Relaxed point defects in Ta2O5 (C2/c)

Each is one defect in a periodic cell, named by the atoms that it adds and removes. Nearby atoms may have rearranged, and its site needn't be the most stable one. Unless it was free, the lattice is the bulk crystal's, which may come from another functional.

One interstitial F atom (FO50Ta20, charge +3), loosely relaxed in r2SCAN:
71
Lattice="6.4098 -7.3002 0.0262 -7.7545 -2.4334 5.342 -5.0652 -7.3002 -5.3944" pbc="T T T"
Ta -0.815 -13.469 -4.412
Ta -3.655 -10.927 -3.984
O -5.463 -6.73 -4.014
Ta -3.663 -6.062 -3.947
O -1.778 -14.9 -3.394
O -1.689 -10.087 -3.356
O 2.102 -11.862 -2.805
O -4.169 -9.452 -2.801
O -7.161 -9.994 -2.561
O -0.787 -7.553 -2.498
O -0.897 -12.611 -2.353
O -3.199 -11.778 -1.977
O 3.142 -9.361 -1.981
O -3.283 -6.89 -1.996
Ta -7.813 -8.498 -1.578
Ta -1.511 -10.628 -1.52
O -0.862 -13.492 -1.412
Ta -1.479 -6.09 -1.359
O 0.274 -5.275 -1.378
Ta -4.366 -13.266 -1.288
O -6.121 -12.569 -1.337
O 0.306 -10.25 -1.327
O -5.992 -7.943 -1.314
Ta 2.002 -5.994 -1.29
Ta 2.13 -10.906 -1.227
Ta -4.231 -8.477 -1.22
O -2.487 -14.164 -0.704
O -8.883 -11.734 -0.681
O 3.961 -6.928 -0.72
O -2.47 -4.483 -0.677
O -2.372 -9.258 -0.61
O -4.847 -10.019 -0.152
O -4.894 -14.802 -0.143
O 1.441 -7.505 -0.146
O -4.961 -5.107 -0.149
O 1.442 -2.652 -0.13
O -7.886 -9.323 0.114
O -7.882 -14.229 0.224
F -1.47 -11.732 0.175
O -1.444 -6.949 0.249
O -1.452 -2.123 0.167
O -3.9 -12.475 0.69
O -10.387 -10.032 0.681
O -3.936 -7.61 0.729
O 2.459 -5.184 0.703
O -3.966 -2.731 0.686
Ta -8.477 -10.807 1.18
Ta -2.133 -3.667 1.24
O -6.745 -11.598 1.304
O -6.786 -6.716 1.256
Ta -8.608 -6.139 1.294
O -0.341 -4.343 1.349
Ta -4.963 -10.924 1.443
O -0.356 -9.184 1.372
Ta 1.401 -8.485 1.427
Ta -2.128 -8.443 1.406
Ta -5 -6.054 1.431
O -3.11 -10.037 2.035
O -9.546 -7.618 1.991
O -3.135 -5.179 2.039
O -5.659 -9.404 2.499
O -5.647 -4.553 2.547
O 0.77 -6.96 2.562
O -8.464 -5.132 2.823
O -2.097 -7.529 2.984
O -4.644 -6.908 3.396
O -4.613 -2.024 3.355
Ta -2.739 -10.981 3.918
Ta -2.834 -5.983 3.99
O -1.018 -10.16 4.061
Ta -5.652 -3.558 4.098

One interstitial F atom (FO50Ta20, atomic moments summing to 0.9 μB), loosely relaxed in r2SCAN:
71
Lattice="6.4098 -7.3002 0.0262 -7.7545 -2.4334 5.342 -5.0652 -7.3002 -5.3944" pbc="T T T"
Ta -0.787 -13.358 -4.152
O -5.432 -6.815 -4.077
Ta -3.66 -10.952 -3.955
Ta -3.673 -6.116 -3.977
O -1.753 -14.922 -3.347
O -1.825 -10.073 -3.326
O -4.37 -9.447 -2.866
O 2.102 -11.904 -2.822
O -0.774 -12.329 -2.651
O -7.183 -10.024 -2.585
O -0.802 -7.574 -2.556
O -3.314 -11.758 -1.99
O 3.102 -9.399 -1.986
O -3.326 -6.935 -2.034
Ta -7.833 -8.565 -1.459
O -6.106 -12.637 -1.395
Ta -1.487 -10.92 -1.405
O 0.299 -10.226 -1.385
Ta -1.478 -6.107 -1.414
Ta -4.336 -13.323 -1.263
Ta 2.07 -10.929 -1.255
Ta -4.335 -8.479 -1.294
O -6.116 -7.753 -1.342
Ta 2.061 -6.044 -1.266
O 0.281 -5.352 -1.33
O -2.532 -9.3 -0.788
O -2.541 -14.358 -0.671
O -8.893 -11.832 -0.721
O 3.917 -6.945 -0.674
O -2.49 -4.538 -0.697
O -1.41 -12.574 -0.324
O -4.996 -14.838 -0.158
O -4.997 -9.998 -0.161
O -5.018 -5.132 -0.163
O 1.433 -7.552 -0.147
O 1.427 -2.687 -0.127
O -7.846 -14.333 0.063
O -7.847 -9.489 0.131
O -1.475 -7.07 0.137
O -1.472 -2.171 0.124
F -1.323 -10.696 0.615
O -10.382 -10.074 0.642
O -3.907 -12.47 0.676
O -3.978 -7.647 0.658
O 2.43 -5.192 0.686
O -3.976 -2.77 0.661
Ta -8.548 -10.996 1.223
Ta -2.094 -8.631 1.219
Ta -2.135 -3.683 1.216
O -6.772 -11.697 1.318
Ta -8.563 -6.197 1.284
O -0.362 -4.382 1.326
Ta -5.008 -10.953 1.415
O -6.764 -6.846 1.415
Ta -4.99 -6.128 1.393
Ta 1.524 -8.46 1.453
O -0.262 -8.971 1.574
O -9.566 -7.681 1.969
O -3.167 -5.206 1.967
O -3.242 -10.034 2.051
O -5.721 -9.471 2.526
O -5.66 -4.597 2.515
O 0.861 -6.909 2.552
O -8.541 -5.095 2.749
O -2.189 -7.571 2.758
O -4.664 -6.947 3.352
O -4.617 -2.085 3.366
Ta -2.819 -10.911 3.934
Ta -2.803 -6.086 3.877
O -1.035 -10.233 4.023
Ta -5.655 -3.63 4.071

One interstitial F atom (FO50Ta20, charge +2, atomic moments summing to 0.9 μB), loosely relaxed in r2SCAN:
71
Lattice="6.4098 -7.3002 0.0262 -7.7545 -2.4334 5.342 -5.0652 -7.3002 -5.3944" pbc="T T T"
Ta -0.938 -13.341 -4.079
Ta -3.658 -10.878 -3.956
F -5.52 -6.96 -3.748
Ta -3.528 -6.206 -3.721
O -1.781 -10.073 -3.356
O -1.801 -14.961 -3.35
O 2.044 -11.948 -2.85
O -4.313 -9.418 -2.846
O -0.797 -12.433 -2.501
O -7.193 -10.017 -2.544
O -0.778 -7.58 -2.517
O -3.254 -11.725 -2.035
O 3.129 -9.451 -1.989
O -3.296 -6.992 -1.962
Ta -4.193 -13.216 -1.379
Ta -1.385 -10.878 -1.395
Ta -7.857 -8.52 -1.446
Ta -1.362 -6.091 -1.353
O -6.047 -12.752 -1.301
O 0.383 -10.22 -1.301
O -6.086 -7.82 -1.28
Ta 2.14 -6.115 -1.264
O 0.374 -5.36 -1.291
Ta 2.131 -11.003 -1.229
Ta -4.344 -8.578 -1.179
O -2.485 -14.241 -0.71
O -8.862 -11.84 -0.702
O -2.454 -9.391 -0.666
O -2.448 -4.557 -0.68
O 3.971 -6.979 -0.634
O -5.82 -15.604 -0.232
O -4.977 -10.101 -0.17
O -4.954 -5.195 -0.163
O 1.447 -2.731 -0.171
O -4.746 -14.837 -0.101
O 1.456 -7.586 -0.116
O -1.457 -11.906 0.146
O -7.902 -9.463 0.14
O -7.856 -14.361 0.166
O -1.433 -7.058 0.198
O -1.445 -2.198 0.165
O -3.968 -12.574 0.66
O -10.404 -10.1 0.668
O -3.958 -7.698 0.696
O -3.956 -2.815 0.68
O 2.439 -5.224 0.761
Ta -8.505 -10.983 1.248
Ta -8.506 -6.112 1.219
O -6.752 -11.714 1.341
Ta -2.114 -8.577 1.299
O -6.748 -6.842 1.332
Ta -2.117 -3.696 1.283
Ta -4.971 -11.041 1.442
O -0.337 -9.278 1.364
Ta 1.434 -8.574 1.437
Ta -4.97 -6.141 1.426
O -0.33 -4.382 1.402
O -3.15 -10.121 2.004
O -9.562 -7.701 2.004
O -3.12 -5.247 2.024
O -5.652 -9.507 2.521
O -5.625 -4.62 2.499
O 0.776 -7.036 2.569
O -8.547 -5.189 2.797
O -2.125 -7.6 2.858
O -4.619 -6.986 3.381
O -4.648 -2.09 3.376
Ta -2.803 -10.985 3.954
O -1.014 -10.334 4
Ta -2.778 -6.091 3.958
Ta -5.617 -3.669 4.065

One interstitial F atom (FO120Ta48, charge -1), loosely relaxed in r2SCAN:
169
Lattice="-12.8197 0 -0.0524 -3.7205 7.3002 -10.7626 -3.7205 -7.3002 -10.7626" pbc="T T T"
O -17.796 -0.36 -20.867
O -7.756 0.508 -20.187
O -10.558 -0.329 -19.541
O -13.073 0.275 -18.997
O -15.96 -0.279 -18.716
O -12.067 -2.074 -18.166
O -18.47 0.35 -18.194
Ta -10.225 -1.19 -17.588
Ta -16.625 1.231 -17.609
O -8.448 -0.479 -17.499
O -14.853 1.943 -17.51
Ta -6.675 -1.196 -17.409
Ta -13.076 1.24 -17.427
O -17.665 -2.085 -16.881
O -17.65 2.774 -16.872
O -11.233 0.357 -16.848
O -7.368 -2.704 -16.318
O -13.727 -0.255 -16.309
O -7.332 2.137 -16.295
O -10.23 -2.153 -16.02
O -16.66 0.276 -16.036
O -10.225 2.697 -16.002
O -12.744 -2.769 -15.476
O -6.329 -0.357 -15.456
O -12.731 2.088 -15.476
Ta -10.912 -3.667 -14.903
O -15.514 -1.899 -14.95
Ta -17.307 -1.247 -14.927
Ta -10.897 1.189 -14.889
Ta -17.303 3.626 -14.928
O -9.141 -4.38 -14.83
Ta -7.36 -3.68 -14.755
O -9.118 0.484 -14.809
O -15.531 2.919 -14.833
Ta -13.747 -1.23 -14.738
Ta -7.344 1.188 -14.715
Ta -13.752 3.63 -14.739
O -5.561 -2.783 -14.193
O -11.909 -0.343 -14.158
O -5.505 2.081 -14.14
O -11.922 4.517 -14.15
O -8.028 -2.173 -13.612
O -14.433 0.261 -13.618
O -8.017 2.695 -13.605
O -14.429 5.126 -13.618
O -14.343 -4.614 -13.544
O -17.408 -5.241 -13.361
O -17.308 -0.281 -13.356
O -17.311 4.583 -13.354
O -10.909 -2.701 -13.337
O -10.898 2.158 -13.322
O -7.012 -4.504 -12.794
O -13.428 -2.08 -12.779
O -6.993 0.339 -12.777
O -13.415 2.762 -12.787
O -7.008 5.208 -12.779
O -16.231 -3.045 -12.737
Ta -5.165 -3.643 -12.258
Ta -11.576 -6.047 -12.198
Ta -11.553 -1.223 -12.191
O -9.78 -0.49 -12.152
Ta -5.164 1.23 -12.188
Ta -11.578 3.655 -12.205
Ta -5.164 6.099 -12.2
O -9.784 -5.361 -12.128
O -16.204 1.929 -12.145
O -9.802 4.37 -12.122
Ta -14.425 6.102 -12.055
Ta -8.011 -6.059 -12.043
Ta -14.52 -3.557 -11.99
Ta -8.012 -1.21 -12.044
Ta -14.432 1.216 -12.041
Ta -8.026 3.668 -12.038
O -12.552 -4.52 -11.466
O -12.596 0.317 -11.461
O -6.184 2.775 -11.455
O -12.587 5.204 -11.469
O -6.13 -2.08 -11.443
O -15.046 -5.154 -10.953
O -8.647 -2.705 -10.921
O -15.114 -0.287 -10.924
O -8.704 2.18 -10.914
O -15.095 4.591 -10.943
O -8.684 7.04 -10.924
O -5.136 -4.603 -10.672
O -11.568 -7.036 -10.637
O -11.399 -2.19 -10.648
O -5.177 0.281 -10.613
O -11.59 2.685 -10.64
O -5.169 5.134 -10.631
F -15.946 -2.831 -10.537
O -7.648 -5.203 -10.1
O -13.796 -2.711 -10.124
O -7.722 -0.318 -10.1
O -14.092 2.077 -10.106
O -7.673 4.531 -10.096
Ta -5.811 -6.079 -9.525
Ta -12.179 -3.687 -9.529
Ta -5.888 -1.198 -9.477
Ta -12.268 1.172 -9.518
Ta -5.84 3.633 -9.506
Ta -12.234 6.059 -9.528
Ta -15.073 -6.102 -9.371
O -10.395 -4.417 -9.436
Ta -15.125 -1.327 -9.394
O -10.483 0.495 -9.439
O -4.063 2.928 -9.415
Ta -15.105 3.631 -9.372
O -10.454 5.362 -9.442
Ta -8.679 6.077 -9.353
Ta -8.659 -3.658 -9.341
Ta -8.714 1.216 -9.34
O -4.186 -1.669 -8.963
O -13.236 -5.218 -8.786
O -13.266 -0.386 -8.802
O -6.88 2.121 -8.763
O -13.26 4.514 -8.796
O -6.838 -2.783 -8.749
O -2.943 -4.593 -8.216
O -9.339 -2.156 -8.221
O -2.861 0.298 -8.241
O -9.393 2.732 -8.24
O -2.953 5.148 -8.22
O -5.821 -5.117 -7.951
O -12.269 2.147 -7.951
O -12.184 -2.729 -7.942
O -6.021 -0.218 -7.904
O -5.833 4.609 -7.943
O -14.735 -2.121 -7.454
O -8.328 -4.52 -7.392
O -8.422 0.4 -7.374
O -14.766 2.797 -7.425
Ta -12.906 -1.224 -6.869
Ta -6.503 -3.632 -6.802
O -11.147 -0.492 -6.754
Ta -6.524 1.266 -6.793
O -4.732 1.929 -6.751
Ta -12.93 3.66 -6.839
O -11.159 4.382 -6.769
O -4.725 -2.95 -6.667
Ta -9.361 -1.178 -6.652
Ta -2.947 1.214 -6.674
Ta -9.384 3.684 -6.665
Ta -2.953 -3.647 -6.631
O -7.522 -2.08 -6.077
O -13.933 0.326 -6.124
O -7.55 2.816 -6.083
O -3.629 -0.288 -5.553
O -10.034 -2.699 -5.538
O -10.045 2.196 -5.525
O -12.925 -2.173 -5.283
O -12.932 2.703 -5.265
O -6.528 0.297 -5.225
O -2.612 -2.795 -4.696
O -9.031 -0.335 -4.701
O -2.626 2.076 -4.713
Ta -13.602 1.163 -4.187
Ta -7.197 -1.217 -4.122
O -11.812 0.5 -4.062
O -5.417 -1.932 -4.042
Ta -3.636 -1.24 -3.974
Ta -10.049 1.241 -3.942
O -1.791 -0.394 -3.4
O -8.164 2.078 -3.4
O -4.282 0.271 -2.85
O -7.176 -0.274 -2.548
O -9.676 0.33 -2.019
O -12.483 -0.503 -1.39
O -2.453 0.342 -0.697

One interstitial F atom (FO120Ta48, charge +1), loosely relaxed in r2SCAN:
169
Lattice="-12.8197 0 -0.0524 -3.7205 7.3002 -10.7626 -3.7205 -7.3002 -10.7626" pbc="T T T"
O -17.826 -0.338 -20.889
F -7.636 0.586 -20.324
O -9.508 -0.515 -19.652
O -10.909 -0.145 -19.427
O -13.155 0.212 -19.016
O -15.981 -0.264 -18.736
O -12.086 -2.092 -18.203
O -18.458 0.361 -18.199
Ta -10.182 -1.207 -17.584
Ta -16.604 1.221 -17.571
Ta -13.062 1.21 -17.458
O -14.832 1.936 -17.525
Ta -6.641 -1.199 -17.385
O -8.406 -0.508 -17.328
O -17.632 -2.078 -16.865
O -17.642 2.773 -16.895
O -11.233 0.332 -16.832
O -7.303 -2.729 -16.286
O -13.75 -0.27 -16.33
O -7.332 2.16 -16.302
O -10.225 -2.16 -16.028
O -16.599 0.273 -16.012
O -10.22 2.711 -16.028
O -12.734 -2.772 -15.491
O -12.734 2.089 -15.509
O -6.294 -0.345 -15.441
Ta -10.906 -3.669 -14.904
Ta -17.294 -1.24 -14.913
Ta -10.891 1.212 -14.913
O -15.528 2.918 -14.856
Ta -17.3 3.625 -14.94
O -9.129 -4.376 -14.815
O -15.519 -1.948 -14.833
Ta -13.751 -1.223 -14.759
O -9.12 0.504 -14.795
Ta -13.751 3.625 -14.763
Ta -7.35 -3.686 -14.721
Ta -7.339 1.193 -14.732
O -11.91 -0.332 -14.173
O -11.923 4.528 -14.175
O -5.492 -2.79 -14.132
O -5.501 2.087 -14.147
O -14.442 5.135 -13.653
O -14.414 -4.579 -13.644
O -8 -2.17 -13.61
O -14.422 0.277 -13.64
O -8.013 2.702 -13.621
O -17.303 -5.14 -13.361
O -17.311 4.597 -13.38
O -10.895 -2.682 -13.345
O -17.301 -0.274 -13.346
O -10.908 2.179 -13.342
O -6.993 -4.541 -12.767
O -13.389 -2.063 -12.809
O -6.991 0.347 -12.783
O -13.415 2.788 -12.812
O -7.011 5.208 -12.787
Ta -11.546 -1.151 -12.254
Ta -11.574 -6.066 -12.22
Ta -5.138 -3.613 -12.23
O -16.189 -2.911 -12.175
Ta -5.159 1.244 -12.197
O -16.207 1.956 -12.161
Ta -11.58 3.678 -12.225
Ta -5.176 6.081 -12.203
Ta -8.034 -6.096 -12.065
O -9.799 -5.363 -12.127
Ta -14.4 -3.594 -12.092
O -9.773 -0.466 -12.147
Ta -14.432 1.247 -12.072
Ta -8.024 3.656 -12.053
O -9.797 4.379 -12.129
Ta -14.453 6.097 -12.09
Ta -8.002 -1.191 -12.05
O -12.562 -4.491 -11.493
O -6.168 -2.096 -11.46
O -12.586 0.36 -11.494
O -6.199 2.767 -11.454
O -12.617 5.218 -11.496
O -15.034 -5.112 -10.966
O -15.096 -0.261 -10.958
O -8.691 -2.688 -10.931
O -8.699 2.171 -10.923
O -15.112 4.608 -10.945
O -8.727 7.021 -10.919
O -11.532 -2.114 -10.661
O -11.585 2.708 -10.66
O -5.15 5.064 -10.672
O -11.591 -7.035 -10.648
O -5.053 -4.574 -10.628
O -5.16 0.276 -10.628
O -7.654 -5.173 -10.111
O -14.062 -2.76 -10.129
O -7.672 -0.348 -10.099
O -14.095 2.099 -10.121
O -7.682 4.542 -10.085
Ta -5.9 -5.94 -9.582
Ta -12.19 -3.584 -9.578
O -10.451 -4.367 -9.455
Ta -5.824 -1.219 -9.513
O -10.478 0.494 -9.451
Ta -12.252 1.209 -9.542
Ta -5.843 3.612 -9.501
O -10.578 5.259 -9.485
Ta -12.318 6.069 -9.545
Ta -14.893 -5.982 -9.365
O -4.052 -1.937 -9.425
Ta -15.099 -1.22 -9.388
Ta -8.7 1.194 -9.36
O -4.072 2.912 -9.402
Ta -15.122 3.64 -9.375
Ta -8.849 5.973 -9.396
Ta -8.699 -3.611 -9.343
O -13.2 -5.187 -8.813
O -6.845 -2.773 -8.777
O -13.261 -0.339 -8.802
O -6.859 2.066 -8.784
O -13.297 4.527 -8.787
O -2.964 -4.601 -8.229
O -9.364 -2.145 -8.238
O -2.948 0.271 -8.213
O -9.362 2.698 -8.242
O -2.984 5.155 -8.212
O -12.226 -2.683 -7.978
O -12.25 2.172 -7.971
O -5.798 -5.124 -7.947
O -5.835 -0.269 -7.939
O -5.885 4.518 -7.893
O -8.321 -4.542 -7.434
O -14.749 -2.097 -7.444
O -8.349 0.348 -7.408
O -14.764 2.787 -7.43
Ta -12.919 -1.188 -6.854
Ta -6.505 -3.612 -6.823
O -11.142 -0.479 -6.759
Ta -6.509 1.238 -6.825
Ta -12.913 3.661 -6.845
O -11.14 4.371 -6.761
O -4.723 -2.924 -6.742
Ta -9.372 -1.176 -6.653
O -4.732 1.938 -6.729
Ta -9.359 3.672 -6.675
Ta -2.953 -3.63 -6.646
Ta -2.955 1.241 -6.645
O -7.523 -2.085 -6.093
O -13.933 0.347 -6.115
O -7.524 2.781 -6.086
O -10.032 -2.699 -5.565
O -10.033 2.163 -5.556
O -3.622 -0.279 -5.541
O -12.92 -2.167 -5.295
O -6.513 0.269 -5.258
O -12.923 2.697 -5.278
O -2.607 -2.79 -4.714
O -9.019 -0.344 -4.724
O -2.61 2.07 -4.69
Ta -13.589 1.188 -4.167
O -5.404 -1.949 -4.062
Ta -7.176 -1.232 -4.14
O -11.81 0.49 -4.073
Ta -3.625 -1.25 -3.98
Ta -10.038 1.204 -3.988
O -1.796 -0.353 -3.384
O -8.193 2.09 -3.402
O -4.315 0.26 -2.869
O -7.182 -0.269 -2.569
O -9.699 0.35 -2.036
O -12.508 -0.492 -1.395
O -2.476 0.339 -0.685
